Relaxed crystal structures

CuCdGaS3 (Cm), relaxed in r2SCAN+rVV10:
{"group": "Cm", "cell": {"a": 12.804, "b": 3.83, "c": 5.526, "beta": 115.38}, "sites": [["Cu", "2a", 0, 0, 0], ["Cd", "2a", 0.331, 0, 0.3156], ["Ga", "2a", 0.6577, 0, 0.6319], ["S", "2a", 0.1492, 0, 0.87], ["S", "2a", 0.5071, 0, 0.2272], ["S", "2a", 0.8308, 0, 0.6125]]}

CuCdGaS3 (I-42d), relaxed in r2SCAN+rVV10:
{"group": "I-42d", "cell": {"a": 5.439, "c": 33.123}, "sites": [["Cd", "4a", 0, 0, 0], ["Cd", "4b", 0, 0, 0.5], ["Cu", "8c", 0, 0, 0.1631], ["Ga", "8c", 0, 0, 0.3368], ["S", "8d", 0.2489, 0.25, 0.125], ["S", "16e", 0.2504, 0.7525, 0.0489]]}

Cu2InGaS4 (I-4), relaxed in r2SCAN+rVV10:
{"group": "I-4", "cell": {"a": 5.393, "c": 10.802}, "sites": [["Cu", "2a", 0, 0, 0], ["Cu", "2c", 0, 0.5, 0.25], ["In", "2b", 0, 0, 0.5], ["Ga", "2d", 0, 0.5, 0.75], ["S", "8g", 0.2355, 0.2342, 0.1315]]}

Ag2InGaTe2Se2 (C2), relaxed in r2SCAN+rVV10:
{"group": "C2", "cell": {"a": 8.83, "b": 11.851, "c": 6.151, "beta": 134.28}, "sites": [["Ag", "2a", 0, 0, 0], ["Ag", "2b", 0, 0.7795, 0.5], ["In", "2a", 0, 0.5123, 0], ["Ga", "2b", 0, 0.2735, 0.5], ["Te", "4c", 0.2356, 0.1477, 0.4864], ["Se", "4c", 0.225, 0.3864, 0.9617]]}
